Relaxed surfaces of Cu2CdSnTe4 (I-42m)

Miller indices refer to the conventional cell with roughly a = 6.3 Å, c = 12.5 Å. A slab's termination, or an adsorbate's site, needn't be the most stable one. Unless it was free, the lattice is the bulk crystal's, which may come from another functional.

A (001) slab with N added as an adsorbate (2 Cd, 4 Cu, 1 N, 2 Sn and 8 Te atoms, net moment 0.9 μB), relaxed in RPBE with the first 11 atoms held:
17
Lattice="6.4054 0 0 0 6.4054 0 0 0 27.0419" pbc="T T F"
Cu 0 3.203 7.194
Te 1.786 1.523 7.307
Te 4.62 4.882 7.307
Cd 0 0 9.051
Sn 3.203 3.203 9.138
Te 4.806 1.614 10.905
Te 1.599 4.791 10.905
Cu 3.203 0 12.254
Cu 0 3.203 12.288
Te 1.603 1.589 13.637
Te 4.802 4.817 13.637
N 1.188 0.797 15.471
Cd 3.134 3.292 15.511
Sn 5.928 6.057 15.941
Cu 2.463 0.163 16.794
Te 4.46 1.503 17.494
Te 1.255 4.42 17.485

A (001) slab with N added as an adsorbate (2 Cd, 4 Cu, 1 N, 2 Sn and 8 Te atoms, net moment 0.9 μB), relaxed in RPBE with the first 11 atoms held:
17
Lattice="6.4054 0 0 0 6.4054 0 0 0 27.0419" pbc="T T F"
Cu 0 3.203 7.194
Te 1.786 1.523 7.307
Te 4.62 4.882 7.307
Cd 0 0 9.051
Sn 3.203 3.203 9.138
Te 4.806 1.614 10.905
Te 1.599 4.791 10.905
Cu 3.203 0 12.254
Cu 0 3.203 12.288
Te 1.603 1.589 13.637
Te 4.802 4.817 13.637
Sn 6.383 6.398 15.422
Cd 3.295 3.076 15.478
Te 4.991 1.578 17.313
N 2.843 4.227 17.337
Cu 3.726 5.861 17.451
Te 1.081 5.064 17.742

A (001) slab with N added as an adsorbate (2 Cd, 4 Cu, 1 N, 2 Sn and 8 Te atoms, net moment 1 μB), relaxed in RPBE with the first 11 atoms held:
17
Lattice="6.4054 0 0 0 6.4054 0 0 0 27.0419" pbc="T T F"
Cu 0 3.203 7.194
Te 1.786 1.523 7.307
Te 4.62 4.882 7.307
Cd 0 0 9.051
Sn 3.203 3.203 9.138
Te 4.806 1.614 10.905
Te 1.599 4.791 10.905
Cu 3.203 0 12.254
Cu 0 3.203 12.288
Te 1.603 1.589 13.637
Te 4.802 4.817 13.637
Sn 6.254 0.141 15.439
Cd 3.058 3.368 15.398
Te 1.168 4.632 17.159
Te 4.932 2.049 17.424
Cu 2.597 6.357 18.147
N 3.521 1.414 18.619

A (001) slab (2 Cd, 4 Cu, 2 Sn and 8 Te atoms), relaxed in RPBE with the first 11 atoms held:
16
Lattice="6.4054 0 0 0 6.4054 0 0 0 27.0419" pbc="T T F"
Cu 0 3.203 7.194
Te 1.786 1.523 7.307
Te 4.62 4.882 7.307
Cd 0 0 9.051
Sn 3.203 3.203 9.138
Te 4.806 1.614 10.905
Te 1.599 4.791 10.905
Cu 3.203 0 12.254
Cu 0 3.203 12.288
Te 1.603 1.589 13.637
Te 4.802 4.817 13.637
Sn 0.004 6.401 15.398
Cd 3.21 3.198 15.486
Te 4.994 1.678 17.23
Te 1.422 4.727 17.23
Cu 3.206 0.001 17.347

A (323) slab (7 Cd, 14 Cu, 7 Sn and 28 Te atoms), relaxed in r2SCAN+rVV10 with the first 21 atoms held:
56
Lattice="11.6043 0 0 -4.8318 12.8972 0 0 0 25.2521" pbc="T T F"
Te 1.003 8.314 10.651
Cu -2.371 12.397 10.77
Te -3.335 10.018 10.872
Sn 9.934 0.877 11.168
Te 4.369 11.089 11.453
Cu 5.802 2.255 11.566
Te -0.006 12.78 11.697
Cd 1.671 3.632 11.964
Te 0.913 0.926 12.242
Cu 9.143 5.01 12.362
Te 8.179 2.631 12.463
Sn 5.012 6.387 12.759
Te 4.279 3.701 13.044
Cu 0.88 7.765 13.157
Te -0.096 5.392 13.288
Cd -3.251 9.142 13.555
Te 7.595 6.436 13.834
Cu 4.222 10.519 13.953
Te 3.257 8.141 14.054
Sn 0.09 11.897 14.351
Te -0.643 9.211 14.635
Sn 3.355 2.554 7.448
Te 5.13 10.32 7.465
Te 2.539 11.484 7.561
Cd 6.868 12.391 8.077
Te -2.025 12.728 8.247
Cu 7.643 0.925 8.298
Te 10.027 1.762 8.51
Te 5.86 2.552 8.989
Cu -0.622 4.011 9.133
Te 1.846 4.338 9.219
Sn -1.498 8.492 9.163
Cd 6.737 5.115 9.447
Cu 2.652 6.639 9.78
Te 9.384 5.764 9.912
Cu 5.92 9.836 9.858
Te 5.073 7.289 10.082
Cd 1.78 11.043 10.269
Cu 0.83 0.41 14.767
Te 6.618 10.905 14.903
Te 2.726 12.152 15.245
Cd 8.304 2.108 15.27
Cu 4.172 3.04 15.526
Te 3.208 0.669 15.759
Sn 0.049 4.456 15.95
Te 10.901 1.812 16.273
Cu 7.498 5.819 16.31
Te 6.417 3.551 16.645
Cd 3.276 7.091 16.794
Cu -0.226 8.106 16.867
Cu 2.672 10.473 17.043
Te 2.593 4.395 17.053
Te -1.729 6.144 17.268
Sn 5.285 10.045 17.29
Te 5.963 7.376 17.692
Te 1.652 8.722 18.391

A (323) slab (7 Cd, 14 Cu, 7 Sn and 28 Te atoms), relaxed in r2SCAN+rVV10 with the first 21 atoms held:
56
Lattice="11.6043 0 0 -4.8318 12.8972 0 0 0 25.2521" pbc="T T F"
Te 1.003 8.314 10.651
Cu -2.371 12.397 10.77
Te -3.335 10.018 10.872
Sn 9.934 0.877 11.168
Te 4.369 11.089 11.453
Cu 5.802 2.255 11.566
Te -0.006 12.78 11.697
Cd 1.671 3.632 11.964
Te 0.913 0.926 12.242
Cu 9.143 5.01 12.362
Te 8.179 2.631 12.463
Sn 5.012 6.387 12.759
Te 4.279 3.701 13.044
Cu 0.88 7.765 13.157
Te -0.096 5.392 13.288
Cd -3.251 9.142 13.555
Te 7.595 6.436 13.834
Cu 4.222 10.519 13.953
Te 3.257 8.141 14.054
Sn 0.09 11.897 14.351
Te -0.643 9.211 14.635
Sn 3.365 2.551 7.457
Te 5.134 10.325 7.458
Te 2.542 11.488 7.56
Cd 6.875 12.392 8.08
Te -2.016 12.723 8.243
Cu 7.645 0.928 8.303
Te 10.031 1.763 8.508
Te 5.868 2.562 8.993
Cu -0.617 4.013 9.13
Sn -1.492 8.507 9.143
Te 1.852 4.336 9.222
Cd 6.753 5.128 9.448
Cu 2.653 6.643 9.78
Te 9.397 5.772 9.908
Cu 5.92 9.841 9.852
Te 5.073 7.289 10.08
Cd 1.784 11.043 10.269
Cu 0.83 0.428 14.77
Te 6.621 10.914 14.912
Cd 8.313 2.11 15.27
Te 2.72 12.144 15.258
Cu 4.201 3.054 15.533
Te 3.214 0.688 15.743
Sn 0.05 4.469 15.954
Te 10.9 1.823 16.284
Cu 7.557 5.848 16.315
Te 6.439 3.583 16.639
Cd 3.304 7.067 16.784
Cu -0.158 8.159 16.872
Cu 2.651 10.427 17.025
Te 2.59 4.386 17.052
Te -1.685 6.187 17.287
Sn 5.266 9.997 17.259
Te 5.985 7.349 17.716
Te 1.704 8.68 18.436

A (323) slab (7 Cd, 14 Cu, 7 Sn and 28 Te atoms), relaxed in r2SCAN+rVV10 with the first 21 atoms held:
56
Lattice="11.6043 0 0 -4.8318 12.8972 0 0 0 25.4055" pbc="T T F"
Cd 1.761 11.02 10.77
Te 1.003 8.314 11.049
Cu -2.371 12.397 11.168
Te -3.335 10.018 11.27
Sn 9.934 0.877 11.566
Te 4.369 11.089 11.85
Cu 5.802 2.255 11.964
Te -0.006 12.78 12.095
Cd 1.671 3.632 12.362
Te 0.913 0.926 12.64
Cu 9.143 5.01 12.759
Te 8.179 2.631 12.861
Sn 5.012 6.387 13.157
Te 4.279 3.701 13.442
Cu 0.88 7.765 13.555
Te -0.096 5.392 13.686
Cd -3.251 9.142 13.953
Te 7.595 6.436 14.231
Cu 4.222 10.519 14.351
Te 3.257 8.141 14.452
Sn 0.09 11.897 14.749
Te -2.214 9.236 7.351
Te 6.557 9.757 7.652
Sn 3.379 2.835 7.754
Cu -0.777 11.189 7.959
Te 1.706 11.44 7.992
Cd 6.77 12.405 8.353
Cu 7.278 0.82 8.633
Te 2.633 0.231 8.712
Te 9.738 1.541 8.808
Cu -0.754 3.753 9.345
Te 5.762 2.673 9.413
Te 1.672 4.311 9.591
Cd 6.61 5.241 9.776
Sn -1.598 8.293 9.962
Cu 2.547 6.575 10.143
Te 9.318 5.558 10.232
Cu 5.973 9.788 10.192
Te 4.926 7.336 10.466
Te -0.627 9.189 14.975
Cu 0.819 0.312 15.157
Te 6.569 10.798 15.392
Cd 8.134 1.771 15.622
Te 2.639 11.893 15.832
Cu 4.083 3.026 15.933
Te 3.168 0.634 16.139
Sn -0.088 4.366 16.304
Te 10.816 1.712 16.587
Cu 7.356 5.847 16.77
Cd 3.739 6.669 16.774
Te 6.387 3.467 16.948
Cu -1.671 8.069 16.922
Te 2.447 4.351 17.472
Sn 7.663 9.15 17.468
Te -1.874 5.823 17.874
Te 5.874 7.251 18.404

A (111) slab (5 Cd, 10 Cu, 5 Sn and 20 Te atoms), relaxed in r2SCAN+rVV10 with the first 16 atoms held:
40
Lattice="8.806 0 0 -4.403 13.0498 0 0 0 24.1676" pbc="T T F"
Cu -2.202 7.93 10.299
Cu 2.202 7.93 10.299
Te 4.403 9.181 10.73
Te 0 9.17 10.76
Cd 0 4.297 11.335
Sn 4.403 4.297 11.335
Te 2.218 5.942 11.925
Te 6.588 5.942 11.925
Cu 2.202 0.663 12.371
Cu 6.605 0.663 12.371
Te 0 1.903 12.833
Te 4.403 1.914 12.802
Sn 0 10.079 13.407
Cd 4.403 10.079 13.407
Te -2.185 11.724 13.997
Te 2.185 11.724 13.997
Sn 0 5.93 6.781
Te -2.055 7.685 7.751
Te 2.055 7.685 7.751
Cd 4.403 6.274 7.968
Te 4.403 3.51 8.617
Te 0 3.641 8.585
Sn 4.403 11.306 8.73
Cu 2.147 2.389 8.883
Cu 6.659 2.389 8.883
Te 2.01 0.079 9.855
Te 6.796 0.079 9.855
Cd 0 11.806 9.856
Cu 2.217 6.541 14.429
Cu 6.589 6.541 14.429
Te 4.403 7.749 14.925
Te 0 7.775 14.947
Sn 0 2.964 15.447
Cd 4.403 2.846 15.555
Te 2.183 4.548 16.066
Te 6.623 4.548 16.066
Cu -2.176 12.984 16.154
Cu 2.176 12.984 16.154
Te 0 0.66 17.011
Te 4.403 0.53 17.127

A (211) slab (4 Cd, 8 Cu, 4 Sn and 16 Te atoms), relaxed in r2SCAN+rVV10 with the first 12 atoms held:
32
Lattice="7.5574 0 0 -0.1383 11.6035 0 0 0 24.9356" pbc="T T F"
Te 5.14 5.896 10.659
Cd 2.427 6.622 10.956
Te 3.571 1.539 11.234
Cu 1.213 2.476 11.635
Te 2.556 9.232 12.027
Sn 7.419 9.933 12.314
Te 1.006 4.838 12.622
Cu 6.206 5.786 12.993
Te 0.148 0.915 13.374
Cd 4.992 1.64 13.672
Te 5.998 8.161 13.949
Cu 3.64 9.097 14.351
Te 3.462 2.673 7.276
Te 2.886 11.412 7.699
Cu 1.716 4.171 8.24
Te 1.436 6.655 8.342
Cd 0.415 11.502 8.878
Te 0.044 2.616 9.338
Cu 6.859 7.294 9.449
Sn 4.925 3.308 9.621
Te 6.061 9.727 9.842
Cu 3.57 10.828 10.14
Te 5.023 4.299 14.666
Sn 2.299 4.959 15.091
Te 3.495 11.445 15.421
Cu 1.161 0.819 15.806
Cd 0.258 8.759 15.954
Te 2.702 7.5 16.166
Cu 6.505 3.31 16.374
Te 1.325 3.152 16.948
Sn 5.609 1.009 17.107
Te 0.027 10.875 17.669

A (111) slab (5 Cd, 10 Cu, 5 Sn and 20 Te atoms), relaxed in r2SCAN+rVV10 with the first 16 atoms held:
40
Lattice="8.806 0 0 -4.403 13.0498 0 0 0 24.2957" pbc="T T F"
Sn 0 5.782 10.299
Cd 4.403 5.782 10.299
Te -2.185 7.428 10.888
Te 2.185 7.428 10.888
Cu 2.202 2.148 11.335
Cu 6.605 2.148 11.335
Te 0 3.399 11.766
Te 4.403 3.388 11.797
Cd 0 11.564 12.371
Sn 4.403 11.564 12.371
Te 2.185 0.16 12.961
Te 6.621 0.16 12.961
Cu -2.202 7.93 13.407
Cu 2.202 7.93 13.407
Te 4.403 9.181 13.838
Te 0 9.17 13.869
Sn 4.403 0 7.549
Te 0 5.132 7.619
Te 4.403 5.121 7.566
Cu 2.223 4.009 7.913
Cu 6.583 4.009 7.913
Cd 0 0.341 8.835
Te 2.381 1.664 8.806
Te 6.425 1.664 8.806
Te 4.403 10.707 9.63
Te 0 10.94 9.578
Cu -2.12 9.666 9.808
Cu 2.12 9.666 9.808
Sn 4.403 4.35 14.437
Cd 0 4.208 14.535
Te 2.217 5.944 15.05
Te 6.589 5.944 15.05
Cu 2.174 0.887 15.443
Cu 6.632 0.887 15.443
Te 4.403 2.058 15.997
Cd 4.403 10.884 16.057
Te 0 1.959 16.238
Sn 0 10.242 16.495
Te -2.103 11.957 17.131
Te 2.103 11.957 17.131

A (213) slab (5 Cd, 10 Cu, 5 Sn and 20 Te atoms), relaxed in r2SCAN+rVV10 with the first 14 atoms held:
40
Lattice="7.5574 0 0 2.5652 13.6852 0 0 0 25.7209" pbc="T T F"
Te 4.864 12.551 10.8
Cd 4.992 3.314 11.22
Te 6.413 0.907 11.623
Cu 1.213 5.439 11.795
Te 2.279 3.109 11.977
Sn 4.992 7.564 12.371
Te 6.413 5.188 12.783
Cu 8.771 9.689 12.947
Te 2.298 7.366 13.102
Cd 4.992 11.814 13.522
Te 6.413 9.407 13.925
Cu 6.206 0.253 14.098
Te 2.279 11.609 14.279
Sn 2.427 2.378 14.674
Sn 7.6 4.107 7.178
Te 7.856 13.554 7.369
Cu 3.741 1.729 7.888
Te 1.233 1.678 8.082
Te 4.924 3.905 8.448
Cu 3.735 6.014 8.956
Te 1.268 5.789 9.244
Cd 7.578 8.191 9.478
Te 4.802 8.201 9.574
Sn 7.552 12.839 9.956
Cu 3.807 10.435 10.084
Te 8.896 10.395 10.466
Cu 1.177 1.256 10.572
Te 6.406 13.655 15.125
Te 7.202 2.461 15.228
Cu 5.956 4.829 15.278
Cd 2.16 6.47 15.841
Te 3.744 4.149 16.318
Cu 6.176 8.591 16.366
Cd 7.49 0.218 16.662
Te 7.171 6.312 16.902
Sn 2.288 10.442 16.915
Cu 5.778 12.256 17.105
Te 3.825 8.222 17.331
Te 7.239 10.378 17.863
Te 3.658 12.35 18.497

A (215) slab (6 Cd, 12 Cu, 6 Sn and 24 Te atoms), relaxed in r2SCAN+rVV10 with the first 19 atoms held:
48
Lattice="11.6043 0 0 -3.2512 11.1396 0 0 0 25.0342" pbc="T T F"
Sn 0 8.702 10.414
Te -2.584 9.775 10.475
Cu 2.461 5.116 10.875
Cd 4.922 1.53 11.335
Te 0.096 6.038 11.268
Te 2.314 2.61 11.416
Cu 4.132 9.084 11.796
Te 1.754 9.977 12.182
Sn 6.592 5.499 12.256
Te 4.009 6.572 12.317
Cu 9.053 1.913 12.717
Te 6.689 2.835 13.11
Cd 8.263 9.467 13.178
Te 5.655 10.546 13.259
Cu -0.88 5.881 13.638
Te 8.347 6.774 14.024
Sn 1.581 2.295 14.099
Te 10.601 3.369 14.16
Cu 0.79 9.849 14.559
Te 1.898 2.014 7.617
Te 0.593 9.061 7.724
Cu 3.786 0.476 7.998
Sn 8.527 0.614 8.016
Te 3.197 4.731 8.4
Cd 2.898 7.558 8.368
Te 5.92 1.667 8.691
Cu 5.559 4.135 8.808
Te 4.974 9.164 9.364
Te 7.358 5.719 9.501
Cu 7.262 8.223 9.656
Cu 0.915 1.183 9.787
Cd 9.772 4.442 10.06
Te 9.996 1.734 10.279
Te -1.57 10.754 14.928
Cd 3.199 6.163 15.053
Te 0.598 7.347 15.192
Cu 5.708 2.656 15.511
Te 3.279 3.488 15.933
Sn 4.789 10.138 15.914
Te 5.525 0.147 16.081
Cu 7.375 6.601 16.441
Cd 9.174 2.796 16.526
Te 4.963 7.513 16.786
Cu 8.468 10.261 16.789
Sn -1.267 6.038 17.016
Te 6.925 4.186 17.18
Te 9.728 0.334 17.695
Te 8.754 8.096 18.013

A (312) slab (6 Cd, 12 Cu, 6 Sn and 24 Te atoms), relaxed in r2SCAN+rVV10 with the first 16 atoms held:
48
Lattice="7.5574 0 0 -2.7035 16.806 0 0 0 24.303" pbc="T T F"
Te -1.559 11.746 10.94
Te 3.571 3.326 10.968
Te 5.121 7.758 11.091
Te 0.009 16.138 11.077
Cd 0 0 11.488
Cu 1.213 4.202 11.488
Sn 2.427 8.403 11.488
Cu 3.64 12.605 11.488
Te 1.006 6.391 12.815
Te 3.433 14.777 12.843
Te 0.129 2.403 12.966
Te 2.575 10.783 12.952
Sn 4.992 3.048 13.363
Cu 6.206 7.249 13.363
Cd -0.138 11.451 13.363
Cu 1.075 15.653 13.363
Te 3.398 4.933 7.094
Te 5.473 10.655 7.166
Te -1.649 13.535 7.195
Sn -0.143 2.497 7.286
Te 2.792 2.166 7.389
Cu 4.086 14.79 8.319
Cu 1.643 6.132 8.387
Cd 3.009 10.467 8.371
Te 6.277 0.345 8.998
Te 1.086 8.553 8.993
Te 2.462 13.083 9.235
Te -0.075 4.545 9.311
Cd 4.821 5.412 9.492
Cu -1.441 9.639 9.483
Cu 3.807 1.194 9.575
Sn -0.21 13.749 9.647
Te 4.821 5.514 14.704
Te 6.041 9.383 14.783
Te -0.095 13.893 14.753
Te 3.739 1.046 14.851
Cu 1.282 1.857 15.275
Cu 3.551 10.221 15.327
Sn 4.738 14.42 15.305
Cd 1.909 5.972 15.476
Cd 6.241 1.831 16.111
Cu 6.584 4.564 16.083
Cu 1.36 12.586 16.266
Sn 0.518 10.192 16.633
Te 2.561 8.342 16.835
Te 3.734 12.337 16.824
Te -2.263 16.649 16.856
Te 1.075 3.777 17.061

A (001) slab with O added as an adsorbate (2 Cd, 4 Cu, 1 O, 2 Sn and 8 Te atoms), relaxed in r2SCAN+rVV10 with the first 11 atoms held:
17
Lattice="6.2153 0 0 0 6.2153 0 0 0 26.6837" pbc="T T F"
Te 1.661 1.355 7.239
Cu 0 3.108 7.236
Te 4.555 4.861 7.239
Sn 0 0 9.033
Cd 3.108 3.108 8.953
Te 4.676 1.568 10.762
Te 1.539 4.648 10.762
Cu 3.108 0 12.058
Cu 0 3.108 12.126
Te 1.568 1.54 13.422
Te 4.647 4.675 13.422
Sn 3.06 3.186 15.085
Cd 0.123 6.035 15.296
O 4.735 2.593 15.967
Te 1.453 4.185 17.063
Cu 3.142 5.925 17.068
Te 4.997 1.221 17.368

A (001) slab with O added as an adsorbate (2 Cd, 4 Cu, 1 O, 2 Sn and 8 Te atoms), relaxed in r2SCAN+rVV10 with the first 11 atoms held:
17
Lattice="6.2153 0 0 0 6.2153 0 0 0 26.6837" pbc="T T F"
Te 1.661 1.355 7.239
Cu 0 3.108 7.236
Te 4.555 4.861 7.239
Sn 0 0 9.033
Cd 3.108 3.108 8.953
Te 4.676 1.568 10.762
Te 1.539 4.648 10.762
Cu 3.108 0 12.058
Cu 0 3.108 12.126
Te 1.568 1.54 13.422
Te 4.647 4.675 13.422
Sn 3.143 3.097 15.108
Cd 0.009 0.018 15.308
Te 1.055 3.912 16.757
Te 4.684 1.816 17.115
Cu 2.116 5.972 17.199
O 3.067 1.108 17.87

A (001) slab with S added as an adsorbate (2 Cd, 4 Cu, 1 S, 2 Sn and 8 Te atoms), relaxed in r2SCAN+rVV10 with the first 11 atoms held:
17
Lattice="6.2153 0 0 0 6.2153 0 0 0 26.6837" pbc="T T F"
Te 1.661 1.355 7.239
Cu 0 3.108 7.236
Te 4.555 4.861 7.239
Sn 0 0 9.033
Cd 3.108 3.108 8.953
Te 4.676 1.568 10.762
Te 1.539 4.648 10.762
Cu 3.108 0 12.058
Cu 0 3.108 12.126
Te 1.568 1.54 13.422
Te 4.647 4.675 13.422
Cd 0.134 6.081 15.269
Cu 3.354 5.174 15.423
Sn 2.821 2.528 15.717
S 2.363 0.235 16.851
Te 5.105 1.713 17.225
Te 0.706 3.772 17.217

A (001) slab with S added as an adsorbate (2 Cd, 4 Cu, 1 S, 2 Sn and 8 Te atoms), relaxed in r2SCAN+rVV10 with the first 11 atoms held:
17
Lattice="6.2153 0 0 0 6.2153 0 0 0 26.6837" pbc="T T F"
Te 1.661 1.355 7.239
Cu 0 3.108 7.236
Te 4.555 4.861 7.239
Sn 0 0 9.033
Cd 3.108 3.108 8.953
Te 4.676 1.568 10.762
Te 1.539 4.648 10.762
Cu 3.108 0 12.058
Cu 0 3.108 12.126
Te 1.568 1.54 13.422
Te 4.647 4.675 13.422
Cd 6.177 6.203 15.181
Sn 3.068 3.033 15.295
Te 5.19 1.98 16.959
Te 1.694 4.806 17.035
Cu 3.392 0.336 17.311
S 1.797 1.822 17.272

A (001) slab with S added as an adsorbate (2 Cd, 4 Cu, 1 S, 2 Sn and 8 Te atoms), relaxed in r2SCAN+rVV10 with the first 11 atoms held:
17
Lattice="6.2153 0 0 0 6.2153 0 0 0 26.6837" pbc="T T F"
Te 1.661 1.355 7.239
Cu 0 3.108 7.236
Te 4.555 4.861 7.239
Sn 0 0 9.033
Cd 3.108 3.108 8.953
Te 4.676 1.568 10.762
Te 1.539 4.648 10.762
Cu 3.108 0 12.058
Cu 0 3.108 12.126
Te 1.568 1.54 13.422
Te 4.647 4.675 13.422
Sn 3.036 3.146 15.152
Cd 0.027 0.063 15.256
Te 1.335 4.415 16.904
Te 4.293 1.36 17.049
Cu 3.705 4.978 17.543
S 4.853 3.335 18.406

A (001) slab (2 Cd, 4 Cu, 2 Sn and 8 Te atoms), relaxed in HSE06+D4 with the first 11 atoms held:
16
Lattice="6.2153 0 0 0 6.2153 0 0 0 26.6837" pbc="T T F"
Te 1.661 1.355 7.239
Cu 0 3.108 7.236
Te 4.555 4.861 7.239
Sn 0 0 9.033
Cd 3.108 3.108 8.953
Te 4.676 1.568 10.762
Te 1.539 4.648 10.762
Cu 3.108 0 12.058
Cu 0 3.108 12.126
Te 1.568 1.54 13.422
Te 4.647 4.675 13.422
Sn 3.108 3.108 15.094
Cd 0 0 15.193
Cu 3.108 0 16.916
Te 4.766 1.778 16.865
Te 1.449 4.438 16.865
